Relaxed structures from a DFT study of these cases:
- Cl in place of one Ni atom in the top plane of the Ni-terminated δ-Ni2Si(100) surface; axes b < a < c
- Cl in place of one Ni atom 3.8 Å below the Ni-terminated δ-Ni2Si(100) surface; axes b < a < c
- Cl in place of one Ni atom 4.4 Å below the Ni-terminated δ-Ni2Si(100) surface; axes b < a < c

They can include metastable forms, forms that only their symmetry keeps from distorting, and reference structures, such as a clean host or a free molecule. Many lattices were held, and may come from another functional. Learned potentials proposed many of the starting structures, and made any amorphous part.

A slab (1 Cl, 39 Ni and 20 Si atoms), relaxed in rev-vdW-DF2 with the first 24 atoms held:
60
Lattice="7.9554 0 0 -3.4654 6.5672 0 0 0 25.6" pbc="T T F"
Ni 0.833 1.489 5.5
Ni -0.9 4.773 5.5
Ni 3.056 2.662 6.145
Ni 1.323 5.945 6.145
Si 6.811 0.446 6.372
Si 5.078 3.729 6.372
Si 2.833 0.446 6.732
Si 1.101 3.729 6.732
Ni -0.922 2.662 6.958
Ni -2.655 5.945 6.958
Ni 4.811 1.489 7.603
Ni 3.078 4.773 7.603
Ni 1.412 1.794 8.006
Ni -0.321 5.078 8.006
Ni 7.145 0.622 8.652
Ni 5.412 3.905 8.652
Si 3.39 2.838 8.878
Si 1.657 6.122 8.878
Si -0.588 2.838 9.238
Si -2.321 6.122 9.238
Ni 3.167 0.622 9.464
Ni 1.434 3.905 9.464
Ni 5.39 1.794 10.109
Ni 3.657 5.078 10.109
Ni 0.822 1.487 10.523
Ni -0.912 4.764 10.522
Ni 3.055 2.656 11.144
Ni 1.319 5.946 11.144
Si 6.813 0.449 11.379
Si 5.079 3.726 11.4
Si 2.832 0.442 11.75
Si 1.092 3.723 11.747
Ni -0.918 2.668 12.024
Ni -2.651 5.944 12.011
Ni 4.811 1.491 12.607
Ni 3.066 4.762 12.573
Ni 1.391 1.771 13.022
Ni -0.346 5.07 13.015
Ni 7.136 0.624 13.631
Ni 5.416 3.894 13.678
Si 3.393 2.839 13.885
Si 1.66 6.118 13.892
Si -0.637 2.803 14.345
Si -2.363 6.114 14.318
Ni 3.154 0.61 14.408
Ni 1.397 3.88 14.417
Ni 3.583 5.05 15.006
Ni 5.39 1.737 15.174
Ni -0.816 4.797 15.545
Ni 0.851 1.536 15.573
Ni 3.03 2.57 16.112
Ni 1.285 5.994 16.139
Si 4.986 3.693 16.5
Si 2.767 0.399 16.685
Ni -2.712 5.924 16.675
Si 6.698 0.433 16.828
Ni -0.939 2.733 16.839
Si 1.125 3.756 16.77
Ni 3.079 4.741 17.34
Cl 6.635 1.589 18.802

A slab (1 Cl, 39 Ni and 20 Si atoms), relaxed in rev-vdW-DF2 with the first 24 atoms held:
60
Lattice="7.9554 0 0 -3.4654 6.5672 0 0 0 25.6" pbc="T T F"
Ni 0.833 1.489 5.5
Ni -0.9 4.773 5.5
Ni 3.056 2.662 6.145
Ni 1.323 5.945 6.145
Si 6.811 0.446 6.372
Si 5.078 3.729 6.372
Si 2.833 0.446 6.732
Si 1.101 3.729 6.732
Ni -0.922 2.662 6.958
Ni -2.655 5.945 6.958
Ni 4.811 1.489 7.603
Ni 3.078 4.773 7.603
Ni 1.412 1.794 8.006
Ni -0.321 5.078 8.006
Ni 7.145 0.622 8.652
Ni 5.412 3.905 8.652
Si 3.39 2.838 8.878
Si 1.657 6.122 8.878
Si -0.588 2.838 9.238
Si -2.321 6.122 9.238
Ni 3.167 0.622 9.464
Ni 1.434 3.905 9.464
Ni 5.39 1.794 10.109
Ni 3.657 5.078 10.109
Ni 0.811 1.48 10.528
Ni -0.919 4.759 10.528
Ni 3.046 2.652 11.143
Ni 1.309 5.944 11.143
Si 6.802 0.445 11.408
Si 5.073 3.722 11.408
Si 2.818 0.438 11.743
Si 1.082 3.72 11.75
Ni -0.922 2.662 12.027
Ni -2.665 5.94 12.013
Ni 4.803 1.485 12.597
Ni 3.059 4.763 12.562
Ni 1.379 1.751 13.021
Ni -0.376 5.076 13.021
Ni 7.128 0.63 13.69
Ni 5.41 3.887 13.69
Si 3.374 2.828 13.848
Si 1.64 6.115 13.848
Si -0.635 2.813 14.346
Si -2.362 6.1 14.311
Ni 3.146 0.611 14.443
Ni 1.385 3.88 14.373
Ni 3.567 5.031 15.001
Ni 5.337 1.766 15.175
Ni 0.941 1.545 15.583
Ni -0.793 4.828 15.583
Ni 3.074 2.613 16.079
Ni 1.292 5.988 16.079
Si 6.748 0.417 16.582
Si 5.021 3.693 16.583
Ni -2.686 5.928 16.642
Ni -0.906 2.669 16.722
Si 1.151 3.755 16.736
Si 2.813 0.435 16.807
Ni 3.089 4.778 17.336
Cl 3.071 0.572 18.898

A slab (1 Cl, 39 Ni and 20 Si atoms), relaxed in rev-vdW-DF2 with the first 24 atoms held:
60
Lattice="7.9554 0 0 -3.4654 6.5672 0 0 0 25.6" pbc="T T F"
Ni 0.833 1.489 5.5
Ni -0.9 4.773 5.5
Ni 3.056 2.662 6.145
Ni 1.323 5.945 6.145
Si 6.811 0.446 6.372
Si 5.078 3.729 6.372
Si 2.833 0.446 6.732
Si 1.101 3.729 6.732
Ni -0.922 2.662 6.958
Ni -2.655 5.945 6.958
Ni 4.811 1.489 7.603
Ni 3.078 4.773 7.603
Ni 1.412 1.794 8.006
Ni -0.321 5.078 8.006
Ni 7.145 0.622 8.652
Ni 5.412 3.905 8.652
Si 3.39 2.838 8.878
Si 1.657 6.122 8.878
Si -0.588 2.838 9.238
Si -2.321 6.122 9.238
Ni 3.167 0.622 9.464
Ni 1.434 3.905 9.464
Ni 5.39 1.794 10.109
Ni 3.657 5.078 10.109
Ni 0.82 1.479 10.527
Ni -0.915 4.767 10.527
Ni 3.053 2.657 11.143
Ni 1.317 5.947 11.143
Si 6.811 0.445 11.396
Si 5.077 3.73 11.395
Si 1.092 3.725 11.739
Si 2.827 0.443 11.751
Ni -0.92 2.663 12.008
Ni -2.654 5.946 12.023
Ni 4.815 1.492 12.592
Ni 3.065 4.766 12.582
Ni 1.38 1.783 13.018
Ni -0.348 5.059 13.018
Ni 7.145 0.63 13.679
Ni 5.419 3.9 13.679
Si 3.383 2.836 13.856
Si 1.652 6.118 13.857
Si -0.607 2.828 14.306
Si -2.347 6.108 14.34
Ni 3.156 0.616 14.39
Ni 1.405 3.89 14.429
Ni 3.617 5.057 15.033
Ni 5.337 1.766 15.127
Ni 0.948 1.509 15.565
Ni -0.818 4.856 15.565
Ni 3.087 2.652 16.108
Ni 1.333 5.976 16.108
Si 6.834 0.432 16.381
Si 5.081 3.754 16.38
Si 2.859 0.458 16.692
Ni -0.869 2.689 16.661
Si 1.185 3.773 16.795
Ni -2.615 5.965 17.005
Ni 3.155 4.812 17.452
Cl 4.496 5.521 19.089

A slab (1 Cl, 39 Ni and 20 Si atoms), relaxed in rev-vdW-DF2 with the first 24 atoms held:
60
Lattice="7.9554 0 0 -3.4654 6.5672 0 0 0 25.6" pbc="T T F"
Ni 0.833 1.489 5.5
Ni -0.9 4.773 5.5
Ni 3.056 2.662 6.145
Ni 1.323 5.945 6.145
Si 6.811 0.446 6.372
Si 5.078 3.729 6.372
Si 2.833 0.446 6.732
Si 1.101 3.729 6.732
Ni -0.922 2.662 6.958
Ni -2.655 5.945 6.958
Ni 4.811 1.489 7.603
Ni 3.078 4.773 7.603
Ni 1.412 1.794 8.006
Ni -0.321 5.078 8.006
Ni 7.145 0.622 8.652
Ni 5.412 3.905 8.652
Si 3.39 2.838 8.878
Si 1.657 6.122 8.878
Si -0.588 2.838 9.238
Si -2.321 6.122 9.238
Ni 3.167 0.622 9.464
Ni 1.434 3.905 9.464
Ni 5.39 1.794 10.109
Ni 3.657 5.078 10.109
Ni 0.835 1.507 10.522
Ni -0.896 4.757 10.522
Ni 1.326 5.948 11.146
Ni 3.059 2.664 11.16
Si 6.82 0.463 11.354
Si 5.09 3.724 11.399
Si 2.838 0.445 11.751
Si 1.104 3.738 11.752
Ni -2.644 5.947 11.936
Ni -0.906 2.678 12.037
Ni 4.826 1.479 12.587
Ni 3.093 4.798 12.598
Ni 1.379 1.786 13.039
Ni -0.343 5.068 13.034
Ni 7.142 0.642 13.607
Ni 5.424 3.889 13.707
Si 3.393 2.836 13.781
Si 1.669 6.132 13.903
Si -2.35 6.114 14.19
Ni 3.13 0.594 14.425
Si -0.586 2.793 14.373
Ni 1.426 3.919 14.403
Ni 5.341 1.687 15.069
Ni 3.661 5.215 15.121
Ni -0.933 4.871 15.603
Ni 0.825 1.255 15.716
Ni 2.935 2.629 15.951
Ni 1.303 5.9 16.172
Si 5.03 3.742 16.299
Si 2.855 0.446 16.724
Ni -0.976 2.629 16.712
Si 1.023 3.691 16.71
Si 6.711 0.363 16.767
Ni 4.664 1.659 17.466
Ni 3.125 4.583 17.452
Cl 3.894 3.159 19.04

A slab (1 Cl, 39 Ni and 20 Si atoms), relaxed in rev-vdW-DF2 with the first 24 atoms held:
60
Lattice="7.9554 0 0 -3.4654 6.5672 0 0 0 25.6" pbc="T T F"
Ni 0.833 1.489 5.5
Ni -0.9 4.773 5.5
Ni 3.056 2.662 6.145
Ni 1.323 5.945 6.145
Si 6.811 0.446 6.372
Si 5.078 3.729 6.372
Si 2.833 0.446 6.732
Si 1.101 3.729 6.732
Ni -0.922 2.662 6.958
Ni -2.655 5.945 6.958
Ni 4.811 1.489 7.603
Ni 3.078 4.773 7.603
Ni 1.412 1.794 8.006
Ni -0.321 5.078 8.006
Ni 7.145 0.622 8.652
Ni 5.412 3.905 8.652
Si 3.39 2.838 8.878
Si 1.657 6.122 8.878
Si -0.588 2.838 9.238
Si -2.321 6.122 9.238
Ni 3.167 0.622 9.464
Ni 1.434 3.905 9.464
Ni 5.39 1.794 10.109
Ni 3.657 5.078 10.109
Ni 0.833 1.505 10.522
Ni -0.887 4.764 10.523
Ni 3.062 2.668 11.146
Ni 1.331 5.947 11.146
Si 6.813 0.459 11.378
Si 5.091 3.723 11.377
Si 2.84 0.449 11.752
Si 1.113 3.736 11.759
Ni -2.644 5.951 11.928
Ni -0.899 2.673 12.028
Ni 4.796 1.481 12.584
Ni 3.091 4.78 12.609
Ni 1.413 1.794 13.04
Ni -0.321 5.08 13.039
Ni 7.145 0.641 13.633
Ni 5.427 3.895 13.631
Si 3.41 2.837 13.916
Si 1.668 6.14 13.918
Si -2.339 6.113 14.182
Si -0.592 2.837 14.357
Ni 1.442 3.909 14.45
Ni 3.113 0.593 14.525
Ni 5.331 1.764 15.011
Ni 3.737 5.12 15.103
Ni 0.838 1.33 15.616
Ni -1.031 4.866 15.614
Ni 2.939 2.599 16.136
Ni 1.201 5.886 16.138
Si 6.747 0.37 16.616
Si 4.98 3.72 16.621
Ni -0.965 2.639 16.678
Si 1.034 3.694 16.782
Si 2.789 0.427 16.92
Ni 4.814 1.491 17.337
Ni 3.03 4.749 17.37
Cl -1.497 6.56 18.823

A slab (1 Cl, 39 Ni and 20 Si atoms), relaxed in rev-vdW-DF2 with the first 24 atoms held:
60
Lattice="7.9554 0 0 -3.4654 6.5672 0 0 0 25.6" pbc="T T F"
Ni 0.833 1.489 5.5
Ni -0.9 4.773 5.5
Ni 3.056 2.662 6.145
Ni 1.323 5.945 6.145
Si 6.811 0.446 6.372
Si 5.078 3.729 6.372
Si 2.833 0.446 6.732
Si 1.101 3.729 6.732
Ni -0.922 2.662 6.958
Ni -2.655 5.945 6.958
Ni 4.811 1.489 7.603
Ni 3.078 4.773 7.603
Ni 1.412 1.794 8.006
Ni -0.321 5.078 8.006
Ni 7.145 0.622 8.652
Ni 5.412 3.905 8.652
Si 3.39 2.838 8.878
Si 1.657 6.122 8.878
Si -0.588 2.838 9.238
Si -2.321 6.122 9.238
Ni 3.167 0.622 9.464
Ni 1.434 3.905 9.464
Ni 5.39 1.794 10.109
Ni 3.657 5.078 10.109
Ni 0.871 1.509 10.503
Ni -0.93 4.756 10.544
Ni 1.326 5.947 11.145
Ni 3.078 2.673 11.163
Si 6.831 0.456 11.278
Si 5.083 3.732 11.566
Si 2.838 0.425 11.732
Si 1.087 3.743 11.731
Ni -0.917 2.659 11.965
Ni -2.653 5.951 11.968
Ni 4.798 1.493 12.599
Ni 3.074 4.758 12.598
Ni 1.397 1.786 12.994
Ni -0.359 5.057 13.058
Ni 7.152 0.625 13.492
Si 3.312 2.797 13.787
Si 1.665 6.125 13.904
Si -0.48 2.777 14.203
Si -2.31 6.246 14.207
Ni 3.186 0.656 14.512
Ni 1.473 3.901 14.513
Ni 5.542 1.569 15.093
Ni 3.557 5.328 15.092
Cl 5.317 3.855 15.183
Ni -0.731 4.862 15.565
Ni 0.753 1.449 15.669
Ni 3.031 2.648 16.202
Ni 1.309 5.938 16.175
Si 2.794 0.427 16.834
Si 1.064 3.706 16.836
Si 6.808 0.444 16.909
Ni -1.017 2.747 16.953
Ni -2.638 5.819 16.951
Ni 4.782 1.415 17.508
Ni 3.001 4.791 17.507
Si 4.854 3.611 17.764

A slab (1 Cl, 39 Ni and 20 Si atoms), relaxed in rev-vdW-DF2 with the first 24 atoms held:
60
Lattice="7.9554 0 0 -3.4654 6.5672 0 0 0 25.6" pbc="T T F"
Ni 0.833 1.489 5.5
Ni -0.9 4.773 5.5
Ni 3.056 2.662 6.145
Ni 1.323 5.945 6.145
Si 6.811 0.446 6.372
Si 5.078 3.729 6.372
Si 2.833 0.446 6.732
Si 1.101 3.729 6.732
Ni -0.922 2.662 6.958
Ni -2.655 5.945 6.958
Ni 4.811 1.489 7.603
Ni 3.078 4.773 7.603
Ni 1.412 1.794 8.006
Ni -0.321 5.078 8.006
Ni 7.145 0.622 8.652
Ni 5.412 3.905 8.652
Si 3.39 2.838 8.878
Si 1.657 6.122 8.878
Si -0.588 2.838 9.238
Si -2.321 6.122 9.238
Ni 3.167 0.622 9.464
Ni 1.434 3.905 9.464
Ni 5.39 1.794 10.109
Ni 3.657 5.078 10.109
Ni 0.809 1.476 10.55
Ni -0.912 4.766 10.56
Ni 3.086 2.677 11.14
Ni 1.297 5.931 11.106
Si 6.77 0.424 11.372
Si 5.095 3.738 11.468
Si 2.796 0.464 11.701
Si 1.097 3.687 11.701
Ni -0.921 2.615 12.086
Ni -2.693 5.972 12.086
Ni 4.756 1.403 12.648
Ni 2.977 4.776 12.648
Ni 1.405 1.79 13.073
Ni 7.128 0.613 13.621
Cl -0.449 5.008 13.589
Ni 5.377 3.886 13.769
Si 3.349 2.816 13.958
Si 1.811 6.202 14.227
Ni 3.083 0.56 14.568
Si -0.724 2.604 14.583
Ni 1.337 3.869 14.569
Si -2.589 6.141 14.582
Ni 5.219 1.773 15.158
Ni 3.543 4.949 15.159
Ni 0.939 1.544 15.68
Ni -1.037 4.7 15.848
Ni 3.024 2.644 16.212
Ni 1.202 5.881 16.373
Si 2.725 0.44 16.933
Ni -0.989 2.481 16.927
Si 1.036 3.641 16.933
Ni -2.841 5.991 16.927
Si 5.001 3.687 17.02
Si 6.541 0.302 17.363
Ni 4.659 1.495 17.608
Ni 2.998 4.642 17.609

A slab (1 Cl, 39 Ni and 20 Si atoms), relaxed in rev-vdW-DF2 with the first 24 atoms held:
60
Lattice="7.9554 0 0 -3.4654 6.5672 0 0 0 25.6" pbc="T T F"
Ni 0.833 1.489 5.5
Ni -0.9 4.773 5.5
Ni 3.056 2.662 6.145
Ni 1.323 5.945 6.145
Si 6.811 0.446 6.372
Si 5.078 3.729 6.372
Si 2.833 0.446 6.732
Si 1.101 3.729 6.732
Ni -0.922 2.662 6.958
Ni -2.655 5.945 6.958
Ni 4.811 1.489 7.603
Ni 3.078 4.773 7.603
Ni 1.412 1.794 8.006
Ni -0.321 5.078 8.006
Ni 7.145 0.622 8.652
Ni 5.412 3.905 8.652
Si 3.39 2.838 8.878
Si 1.657 6.122 8.878
Si -0.588 2.838 9.238
Si -2.321 6.122 9.238
Ni 3.167 0.622 9.464
Ni 1.434 3.905 9.464
Ni 5.39 1.794 10.109
Ni 3.657 5.078 10.109
Ni 0.798 1.471 10.548
Ni -0.875 4.786 10.595
Ni 3.05 2.66 11.107
Ni 1.321 5.945 11.12
Si 5.085 3.733 11.37
Si 6.762 0.42 11.491
Si 2.824 0.449 11.724
Si 1.098 3.721 11.724
Ni -0.888 2.643 12.022
Ni -2.651 5.985 12.022
Ni 4.779 1.575 12.618
Ni 3.13 4.7 12.618
Ni 1.467 1.825 13.074
Ni 5.545 3.977 13.547
Ni 7.164 0.634 13.758
Cl 0.946 5.748 13.867
Si 3.464 2.879 14.037
Si -0.56 2.861 14.309
Si -2.288 6.135 14.309
Ni 3.093 0.733 14.714
Ni 1.483 3.784 14.713
Ni 5.372 2.158 15.192
Ni 3.946 4.863 15.191
Ni 0.867 1.509 15.648
Ni -1.205 4.614 15.828
Si 6.607 0.34 15.993
Ni 1.039 5.797 16.166
Ni 3.04 2.655 16.376
Si 2.711 0.421 17.004
Si 1.01 3.644 17.004
Ni -0.919 2.426 17.145
Si 4.973 3.676 17.094
Ni -2.85 6.086 17.146
Ni 4.866 1.257 17.461
Ni 2.916 4.952 17.462
Si 6.851 0.469 18.411
